Relaxed structures: Pm-3m RbMnF3(111) on Fm-3m Be2C(111)

2 cells of RbMnF3(111) on 8 of Be2C(111), with [1-10] along [10-1]; the film is strained by +3.0% and +3.0% in the plane and −1.6% along its normal. The learned potential PET-MAD placed the film on the substrate, for up to three pairs of terminations. DFT then relaxed up to 6 Å on each side of the interface, with the rest of the substrate held and the rest of the film rigid, and the same atoms of each slab alone.

The interface (128 Be, 64 C, 48 F, 16 Mn and 16 Rb atoms), relaxed in r2SCAN+rVV10:
272
Lattice="6.1166 0 0 0 10.5942 0 0 0 51.84" pbc="T T F"
Be 1.53 0.885 6.508
Be 4.588 0.885 6.508
Be 0 3.534 6.508
Be 3.059 3.534 6.508
Be 1.53 6.182 6.508
Be 4.588 6.182 6.508
Be 0 8.831 6.508
Be 3.059 8.831 6.508
C 0.001 1.767 6.98
C 3.06 1.767 6.98
C 1.531 4.415 6.98
C 4.589 4.415 6.98
C 0.001 7.064 6.98
C 3.06 7.064 6.98
C 1.531 9.712 6.98
C 4.589 9.712 6.98
Be 0.001 0.002 7.602
Be 3.059 0.002 7.602
Be 1.53 2.65 7.602
Be 4.588 2.65 7.602
Be 0.001 5.299 7.602
Be 3.059 5.299 7.602
Be 1.53 7.947 7.602
Be 4.588 7.947 7.602
Be 0.001 1.767 8.857
Be 3.059 1.767 8.857
Be 1.53 4.415 8.857
Be 4.589 4.415 8.857
Be 0.001 7.064 8.857
Be 3.059 7.064 8.857
Be 1.53 9.712 8.857
Be 4.589 9.712 8.857
C 0 0 9.493
C 3.058 0 9.493
C 1.529 2.649 9.493
C 4.588 2.649 9.493
C 0 5.298 9.493
C 3.058 5.298 9.493
C 1.529 7.946 9.493
C 4.588 7.946 9.493
Be 1.53 0.883 10.102
Be 4.588 0.883 10.102
Be 0 3.532 10.102
Be 3.059 3.532 10.102
Be 1.53 6.181 10.102
Be 4.588 6.181 10.102
Be 0 8.829 10.102
Be 3.059 8.829 10.102
Be 0 0 11.344
Be 3.058 0 11.344
Be 1.529 2.649 11.344
Be 4.587 2.649 11.344
Be 0 5.297 11.344
Be 3.058 5.297 11.344
Be 1.529 7.946 11.344
Be 4.587 7.946 11.344
C 1.529 0.883 11.968
C 4.587 0.883 11.968
C 0 3.531 11.968
C 3.058 3.531 11.968
C 1.529 6.18 11.968
C 4.587 6.18 11.968
C 0 8.829 11.968
C 3.058 8.829 11.968
Be 0 1.766 12.592
Be 3.058 1.766 12.592
Be 1.529 4.414 12.592
Be 4.587 4.414 12.592
Be 0 7.063 12.592
Be 3.058 7.063 12.592
Be 1.529 9.711 12.592
Be 4.587 9.711 12.592
Be 1.529 0.883 13.841
Be 4.587 0.883 13.841
Be 0 3.531 13.841
Be 3.058 3.531 13.841
Be 1.529 6.18 13.841
Be 4.587 6.18 13.841
Be 0 8.829 13.841
Be 3.058 8.829 13.841
C 0 1.766 14.465
C 3.058 1.766 14.465
C 1.529 4.414 14.465
C 4.587 4.414 14.465
C 0 7.063 14.465
C 3.058 7.063 14.465
C 1.529 9.711 14.465
C 4.587 9.711 14.465
Be 0 0 15.09
Be 3.058 0 15.09
Be 1.529 2.649 15.09
Be 4.587 2.649 15.09
Be 0 5.297 15.09
Be 3.058 5.297 15.09
Be 1.529 7.946 15.09
Be 4.587 7.946 15.09
Be 0 1.766 16.338
Be 3.058 1.766 16.338
Be 1.529 4.414 16.338
Be 4.587 4.414 16.338
Be 0 7.063 16.338
Be 3.058 7.063 16.338
Be 1.529 9.711 16.338
Be 4.587 9.711 16.338
C 0 0 16.962
C 3.058 0 16.962
C 1.529 2.649 16.962
C 4.587 2.649 16.962
C 0 5.297 16.962
C 3.058 5.297 16.962
C 1.529 7.946 16.962
C 4.587 7.946 16.962
Be 1.529 0.883 17.587
Be 4.587 0.883 17.587
Be 0 3.531 17.587
Be 3.058 3.531 17.587
Be 1.529 6.18 17.587
Be 4.587 6.18 17.587
Be 0 8.829 17.587
Be 3.058 8.829 17.587
Be 0 0 18.835
Be 3.058 0 18.835
Be 1.529 2.649 18.835
Be 4.587 2.649 18.835
Be 0 5.297 18.835
Be 3.058 5.297 18.835
Be 1.529 7.946 18.835
Be 4.587 7.946 18.835
C 1.529 0.883 19.459
C 4.587 0.883 19.459
C 0 3.531 19.459
C 3.058 3.531 19.459
C 1.529 6.18 19.459
C 4.587 6.18 19.459
C 0 8.829 19.459
C 3.058 8.829 19.459
Be 0 1.766 20.084
Be 3.058 1.766 20.084
Be 1.529 4.414 20.084
Be 4.587 4.414 20.084
Be 0 7.063 20.084
Be 3.058 7.063 20.084
Be 1.529 9.711 20.084
Be 4.587 9.711 20.084
Be 1.534 0.887 21.334
Be 4.582 0.887 21.334
Be 0 3.531 21.342
Be 3.058 3.524 21.333
Be 1.524 6.184 21.334
Be 4.592 6.184 21.334
Be 0 8.821 21.333
Be 3.058 8.828 21.343
C 3.058 1.766 21.948
C 0 7.063 21.948
C 0 1.758 21.962
C 1.535 4.418 21.951
C 4.581 4.418 21.951
C 3.058 7.055 21.962
C 1.523 9.715 21.951
C 4.594 9.715 21.951
Be 3.058 5.292 22.54
Be 0 10.589 22.54
Be 1.531 2.651 22.585
Be 4.585 2.652 22.586
Be 6.116 5.296 22.58
Be 1.527 7.948 22.586
Be 4.589 7.948 22.586
Be 3.058 10.593 22.58
Be 0 1.679 23.9
Be 3.058 1.731 23.853
Be 1.568 4.483 23.863
Be 4.548 4.484 23.863
Be 3.058 6.976 23.9
Be 6.115 7.028 23.853
Be 1.49 9.78 23.863
Be 4.626 9.781 23.863
C 6.116 5.29 24.448
C 3.058 10.587 24.448
C 1.533 2.656 24.463
C 4.583 2.656 24.463
C 3.057 5.28 24.521
C 1.525 7.953 24.463
C 4.591 7.953 24.463
C 0 10.577 24.52
Be 0 3.532 24.64
Be 3.059 8.829 24.641
Be 3.058 3.52 24.933
Be 0 8.817 24.932
Be 1.558 0.889 25.182
Be 4.557 0.89 25.182
Be 1.498 6.187 25.181
Be 4.614 6.186 25.185
F 1.537 0.897 26.878
F 4.578 0.898 26.876
F 1.515 6.197 26.876
F 4.588 6.188 26.878
Rb 0.001 3.663 27.181
Rb 3.053 8.962 27.182
Mn 6.113 0.126 27.955
Mn 3.047 5.418 27.957
Rb 3.054 1.812 29.103
Rb 6.113 7.105 29.104
F 1.611 4.465 29.223
F 4.505 4.451 29.228
F 1.444 9.753 29.226
F 4.664 9.754 29.225
F 6.114 1.809 29.262
F 3.052 7.102 29.265
Mn 6.111 3.599 30.417
Mn 3.053 8.894 30.421
F 3.049 0.076 31.544
F 6.111 5.374 31.541
Rb 6.111 0.062 31.574
F 1.516 2.723 31.577
F 4.584 2.721 31.577
Rb 3.053 5.358 31.574
F 1.527 8.014 31.578
F 4.577 8.018 31.581
Mn 3.055 1.832 32.741
Mn 6.113 7.129 32.741
F 1.526 0.949 33.934
F 4.584 0.949 33.934
F 3.055 3.597 33.934
Rb 6.113 3.597 33.934
F 1.526 6.246 33.934
F 4.584 6.246 33.934
Rb 3.055 8.895 33.934
F 6.113 8.895 33.934
Mn 6.113 0.066 35.127
Mn 3.055 5.363 35.127
Rb 3.055 1.832 36.32
F 6.113 1.832 36.32
F 1.526 4.48 36.32
F 4.584 4.48 36.32
F 3.055 7.129 36.32
Rb 6.113 7.129 36.32
F 1.526 9.777 36.32
F 4.584 9.777 36.32
Mn 6.113 3.597 37.513
Mn 3.055 8.895 37.513
F 3.055 0.066 38.706
Rb 6.113 0.066 38.706
F 1.526 2.715 38.706
F 4.584 2.715 38.706
Rb 3.055 5.363 38.706
F 6.113 5.363 38.706
F 1.526 8.012 38.706
F 4.584 8.012 38.706
Mn 3.055 1.832 39.9
Mn 6.113 7.129 39.9
F 3.055 3.553 40.95
Rb 6.112 3.579 40.912
Rb 3.054 8.876 40.912
F 1.499 0.981 41.038
F 4.61 0.982 41.036
F 1.552 6.279 41.036
F 4.557 6.279 41.036
F 6.114 8.851 40.951
Mn 6.111 0.043 42.099
Mn 3.053 5.34 42.1
F 1.584 4.476 43.135
F 4.523 4.482 43.139
F 1.462 9.781 43.138
F 4.643 9.773 43.135
F 6.107 2.042 43.443
F 3.049 7.341 43.443
Rb 3.051 1.794 43.503
Rb 6.11 7.091 43.503
Mn 6.112 3.781 44.163
Mn 3.054 9.076 44.163
F 0.007 5.047 45.445
F 3.06 10.341 45.444

The strained slab of Pm-3m RbMnF3(111) alone (48 F, 16 Mn and 16 Rb atoms), relaxed in r2SCAN+rVV10:
80
Lattice="6.1166 0 0 0 10.5942 0 0 0 32" pbc="T T F"
F 4.652 0.566 6.628
Rb 0.08 3.937 6.577
Rb 3.2 8.868 6.599
F 1.401 1.378 6.835
F 1.623 6.266 6.757
F 4.556 6.288 6.771
Mn 0.044 0.348 7.847
Mn 3.082 5.599 7.906
F 1.551 9.822 8.834
Rb 3.119 1.856 8.892
F 4.549 4.491 8.937
Rb 0.026 7.247 8.911
F 1.586 4.494 8.956
F 4.699 9.777 9.013
F 5.985 1.954 9.133
F 3.08 7.278 9.097
Mn 0.001 3.726 10.193
Mn 3.078 9.045 10.184
F 3.053 0.227 11.304
F 0.001 5.519 11.313
F 1.509 8.184 11.348
Rb 6.111 0.182 11.369
F 1.528 2.853 11.372
F 4.578 2.893 11.407
Rb 3.062 5.469 11.385
F 4.579 8.156 11.398
Mn 3.058 1.976 12.535
Mn 0 7.273 12.535
F 1.529 1.093 13.728
F 4.587 1.093 13.728
Rb 0 3.741 13.728
F 3.058 3.741 13.728
F 1.529 6.39 13.728
F 4.587 6.39 13.728
F 0 9.038 13.728
Rb 3.058 9.038 13.728
Mn 0 0.21 14.921
Mn 3.058 5.507 14.921
F 0 1.976 16.115
Rb 3.058 1.976 16.115
F 1.529 4.624 16.115
F 4.587 4.624 16.115
Rb 0 7.273 16.115
F 3.058 7.273 16.115
F 1.529 9.921 16.115
F 4.587 9.921 16.115
Mn 0 3.741 17.308
Mn 3.058 9.038 17.308
Rb 0 0.21 18.501
F 3.058 0.21 18.501
F 1.529 2.858 18.501
F 4.587 2.858 18.501
F 0 5.507 18.501
Rb 3.058 5.507 18.501
F 1.529 8.155 18.501
F 4.587 8.155 18.501
Mn 3.058 1.976 19.694
Mn 0 7.273 19.694
F 3.058 3.696 20.744
Rb 6.115 3.723 20.706
F 0 8.995 20.746
Rb 3.057 9.02 20.706
F 1.502 1.125 20.832
F 4.613 1.126 20.83
F 1.555 6.423 20.831
F 4.56 6.423 20.831
Mn 6.114 0.187 21.894
Mn 3.056 5.484 21.894
F 1.587 4.62 22.929
F 4.526 4.626 22.934
F 1.465 9.925 22.932
F 4.646 9.917 22.929
F 6.111 2.186 23.238
F 3.052 7.485 23.238
Rb 3.054 1.938 23.297
Rb 6.113 7.235 23.297
Mn 6.115 3.925 23.958
Mn 3.057 9.22 23.957
F 0.011 5.191 25.24
F 3.063 10.485 25.238

The interface (128 Be, 64 C, 48 F, 16 Mn and 16 Rb atoms), relaxed in r2SCAN+rVV10:
272
Lattice="6.1166 0 0 0 10.5942 0 0 0 51.84" pbc="T T F"
Be 1.53 0.885 6.725
Be 4.588 0.885 6.725
Be 0 3.534 6.725
Be 3.059 3.534 6.725
Be 1.53 6.182 6.725
Be 4.588 6.182 6.725
Be 0 8.831 6.725
Be 3.059 8.831 6.725
C 0.001 1.767 7.197
C 3.06 1.767 7.197
C 1.531 4.415 7.197
C 4.589 4.415 7.197
C 0.001 7.064 7.197
C 3.06 7.064 7.197
C 1.531 9.712 7.197
C 4.589 9.712 7.197
Be 0.001 0.002 7.819
Be 3.059 0.002 7.819
Be 1.53 2.65 7.819
Be 4.588 2.65 7.819
Be 0.001 5.299 7.819
Be 3.059 5.299 7.819
Be 1.53 7.947 7.819
Be 4.588 7.947 7.819
Be 0.001 1.767 9.074
Be 3.059 1.767 9.074
Be 1.53 4.415 9.074
Be 4.589 4.415 9.074
Be 0.001 7.064 9.074
Be 3.059 7.064 9.074
Be 1.53 9.712 9.074
Be 4.589 9.712 9.074
C 0 0 9.71
C 3.058 0 9.71
C 1.529 2.649 9.71
C 4.588 2.649 9.71
C 0 5.298 9.71
C 3.058 5.298 9.71
C 1.529 7.946 9.71
C 4.588 7.946 9.71
Be 1.53 0.883 10.319
Be 4.588 0.883 10.319
Be 0 3.532 10.319
Be 3.059 3.532 10.319
Be 1.53 6.181 10.319
Be 4.588 6.181 10.319
Be 0 8.829 10.319
Be 3.059 8.829 10.319
Be 0 0 11.561
Be 3.058 0 11.561
Be 1.529 2.649 11.561
Be 4.587 2.649 11.561
Be 0 5.297 11.561
Be 3.058 5.297 11.561
Be 1.529 7.946 11.561
Be 4.587 7.946 11.561
C 1.529 0.883 12.185
C 4.587 0.883 12.185
C 0 3.531 12.185
C 3.058 3.531 12.185
C 1.529 6.18 12.185
C 4.587 6.18 12.185
C 0 8.829 12.185
C 3.058 8.829 12.185
Be 0 1.766 12.81
Be 3.058 1.766 12.81
Be 1.529 4.414 12.81
Be 4.587 4.414 12.81
Be 0 7.063 12.81
Be 3.058 7.063 12.81
Be 1.529 9.711 12.81
Be 4.587 9.711 12.81
Be 1.529 0.883 14.058
Be 4.587 0.883 14.058
Be 0 3.531 14.058
Be 3.058 3.531 14.058
Be 1.529 6.18 14.058
Be 4.587 6.18 14.058
Be 0 8.829 14.058
Be 3.058 8.829 14.058
C 0 1.766 14.682
C 3.058 1.766 14.682
C 1.529 4.414 14.682
C 4.587 4.414 14.682
C 0 7.063 14.682
C 3.058 7.063 14.682
C 1.529 9.711 14.682
C 4.587 9.711 14.682
Be 0 0 15.307
Be 3.058 0 15.307
Be 1.529 2.649 15.307
Be 4.587 2.649 15.307
Be 0 5.297 15.307
Be 3.058 5.297 15.307
Be 1.529 7.946 15.307
Be 4.587 7.946 15.307
Be 0 1.766 16.555
Be 3.058 1.766 16.555
Be 1.529 4.414 16.555
Be 4.587 4.414 16.555
Be 0 7.063 16.555
Be 3.058 7.063 16.555
Be 1.529 9.711 16.555
Be 4.587 9.711 16.555
C 0 0 17.18
C 3.058 0 17.18
C 1.529 2.649 17.18
C 4.587 2.649 17.18
C 0 5.297 17.18
C 3.058 5.297 17.18
C 1.529 7.946 17.18
C 4.587 7.946 17.18
Be 1.529 0.883 17.804
Be 4.587 0.883 17.804
Be 0 3.531 17.804
Be 3.058 3.531 17.804
Be 1.529 6.18 17.804
Be 4.587 6.18 17.804
Be 0 8.829 17.804
Be 3.058 8.829 17.804
Be 0 0 19.052
Be 3.058 0 19.052
Be 1.529 2.649 19.052
Be 4.587 2.649 19.052
Be 0 5.297 19.052
Be 3.058 5.297 19.052
Be 1.529 7.946 19.052
Be 4.587 7.946 19.052
C 1.529 0.883 19.677
C 4.587 0.883 19.677
C 0 3.531 19.677
C 3.058 3.531 19.677
C 1.529 6.18 19.677
C 4.587 6.18 19.677
C 0 8.829 19.677
C 3.058 8.829 19.677
Be 0 1.766 20.301
Be 3.058 1.766 20.301
Be 1.529 4.414 20.301
Be 4.587 4.414 20.301
Be 0 7.063 20.301
Be 3.058 7.063 20.301
Be 1.529 9.711 20.301
Be 4.587 9.711 20.301
Be 0.005 3.531 21.546
Be 3.054 3.531 21.546
Be 3.063 8.828 21.546
Be 6.112 8.828 21.546
Be 1.529 0.884 21.556
Be 4.588 0.88 21.551
Be 1.529 6.177 21.551
Be 4.588 6.181 21.556
C 3.066 1.77 22.186
C 6.11 1.77 22.186
C 1.529 4.412 22.165
C 4.588 4.405 22.162
C 0.007 7.067 22.186
C 3.051 7.067 22.186
C 1.53 9.703 22.162
C 4.588 9.709 22.165
Be 1.53 2.644 22.803
Be 4.588 2.655 22.767
Be 3.064 5.295 22.784
Be 6.111 5.295 22.784
Be 4.588 7.941 22.803
Be 1.529 7.952 22.767
Be 0.006 10.592 22.784
Be 3.053 10.592 22.784
Be 1.53 4.447 24.039
Be 4.588 9.744 24.039
Be 3.086 1.737 24.116
Be 6.09 1.737 24.116
Be 4.588 4.419 24.052
Be 0.028 7.034 24.116
Be 3.032 7.034 24.116
Be 1.53 9.716 24.052
C 3.074 5.281 24.648
C 6.102 5.281 24.648
C 0.015 10.578 24.648
C 3.044 10.578 24.648
C 1.53 2.644 24.707
C 4.588 7.941 24.707
C 4.588 2.674 24.797
C 1.53 7.971 24.797
Be 0.023 3.56 25.139
Be 3.036 3.56 25.139
Be 3.081 8.857 25.139
Be 6.095 8.857 25.139
Be 1.53 0.856 25.166
Be 4.588 6.153 25.166
Be 4.588 0.793 25.359
Be 1.53 6.091 25.359
F 4.589 0.781 26.879
F 1.53 6.079 26.879
Mn 4.585 2.727 27.432
Mn 1.526 8.024 27.432
F 4.584 4.5 28.47
F 1.526 9.798 28.47
F 0.002 2.047 28.657
F 3.051 2.045 28.657
F 3.059 7.344 28.658
F 6.109 7.343 28.657
Rb 1.527 4.38 28.764
Rb 4.584 9.676 28.764
Mn 1.526 0.976 29.678
Mn 4.584 6.273 29.678
F 0.009 0.06 30.92
F 3.042 0.059 30.921
F 3.068 5.357 30.92
F 6.101 5.356 30.921
F 1.527 2.663 31.02
Rb 4.584 2.725 30.988
Rb 1.526 8.021 30.988
F 4.585 7.96 31.02
Mn 1.526 4.492 32.133
Mn 4.585 9.789 32.133
Rb 1.526 0.962 33.312
F 4.585 0.962 33.312
F 3.056 3.611 33.312
F 6.114 3.611 33.312
F 1.526 6.26 33.312
Rb 4.585 6.26 33.312
F 3.056 8.908 33.312
F 6.114 8.908 33.312
Mn 4.585 2.728 34.505
Mn 1.526 8.025 34.505
F 3.056 1.845 35.699
F 6.114 1.845 35.699
Rb 1.526 4.494 35.699
F 4.585 4.494 35.699
F 3.056 7.142 35.699
F 6.114 7.142 35.699
F 1.526 9.791 35.699
Rb 4.585 9.791 35.699
Mn 1.526 0.962 36.892
Mn 4.585 6.26 36.892
F 3.056 0.08 38.085
F 6.114 0.08 38.085
F 1.526 2.728 38.085
Rb 4.585 2.728 38.085
F 3.056 5.377 38.085
F 6.114 5.377 38.085
Rb 1.526 8.025 38.085
F 4.585 8.025 38.085
Mn 1.526 4.494 39.278
Mn 4.585 9.791 39.278
Rb 1.526 0.986 40.326
Rb 4.584 6.283 40.326
F 4.581 0.979 40.423
F 0.011 3.631 40.362
F 3.042 3.628 40.363
F 1.526 6.276 40.423
F 3.069 8.926 40.362
F 6.1 8.927 40.361
Mn 4.583 2.721 41.479
Mn 1.525 8.019 41.479
F 4.58 4.402 42.588
F 1.523 9.699 42.589
F 0.048 1.948 42.652
F 2.994 1.948 42.658
F 3.113 7.244 42.656
F 6.059 7.245 42.656
Rb 1.524 4.549 42.786
Rb 4.586 9.848 42.787
Mn 1.526 0.805 43.672
Mn 4.58 6.102 43.671
F 0.092 0.337 44.829
F 2.957 0.328 44.831
F 3.148 5.624 44.828
F 6.012 5.632 44.832
Rb 4.576 2.608 44.976
Rb 1.522 7.902 44.976

The strained slab of Pm-3m RbMnF3(111) alone (48 F, 16 Mn and 16 Rb atoms), relaxed in r2SCAN+rVV10:
80
Lattice="6.1166 0 0 0 10.5942 0 0 0 32" pbc="T T F"
F 4.579 0.991 6.65
F 1.521 6.288 6.649
Mn 4.578 2.438 7.806
Mn 1.52 7.735 7.805
F 4.576 4.204 8.708
Rb 1.519 4.353 8.678
F 1.517 9.5 8.708
Rb 4.577 9.65 8.677
F 0.009 1.746 8.958
F 3.031 1.742 8.958
F 3.068 7.043 8.958
F 6.09 7.038 8.958
Mn 1.519 0.758 9.984
Mn 4.578 6.054 9.983
F 3.063 5.145 11.138
F 6.093 5.144 11.139
F 0.004 10.443 11.139
F 3.034 10.441 11.139
F 1.52 2.503 11.231
Rb 4.578 2.559 11.238
F 4.579 7.8 11.231
Rb 1.52 7.856 11.238
Mn 1.52 4.285 12.339
Mn 4.578 9.582 12.339
Rb 1.52 0.762 13.53
F 4.578 0.762 13.53
F 3.049 3.411 13.53
F 6.107 3.411 13.53
F 1.52 6.06 13.53
Rb 4.578 6.06 13.53
F 3.049 8.708 13.53
F 6.107 8.708 13.53
Mn 4.578 2.528 14.723
Mn 1.52 7.825 14.723
F 3.049 1.645 15.916
F 6.107 1.645 15.916
Rb 1.52 4.294 15.916
F 4.578 4.294 15.916
F 3.049 6.942 15.916
F 6.107 6.942 15.916
F 1.52 9.591 15.916
Rb 4.578 9.591 15.916
Mn 1.52 0.762 17.109
Mn 4.578 6.06 17.109
F 1.52 2.528 18.302
Rb 4.578 2.528 18.302
F 3.049 5.177 18.302
F 6.107 5.177 18.302
Rb 1.52 7.825 18.302
F 4.578 7.825 18.302
F 3.049 10.474 18.302
F 6.107 10.474 18.302
Mn 1.52 4.294 19.495
Mn 4.578 9.591 19.495
Rb 1.519 0.786 20.543
Rb 4.578 6.083 20.543
F 4.575 0.779 20.64
F 0.005 3.431 20.579
F 3.036 3.428 20.58
F 1.519 6.076 20.641
F 3.062 8.726 20.58
F 6.094 8.727 20.579
Mn 4.577 2.522 21.697
Mn 1.519 7.819 21.697
F 4.574 4.202 22.805
F 1.517 9.499 22.806
F 0.042 1.748 22.87
F 2.988 1.748 22.875
F 3.107 7.045 22.874
F 6.053 7.045 22.873
Rb 1.517 4.349 23.004
Rb 4.579 9.648 23.004
Mn 1.52 0.605 23.89
Mn 4.574 5.902 23.889
F 0.085 0.137 25.046
F 2.95 0.128 25.049
F 3.142 5.425 25.046
F 6.006 5.432 25.05
Rb 4.57 2.408 25.194
Rb 1.515 7.702 25.194
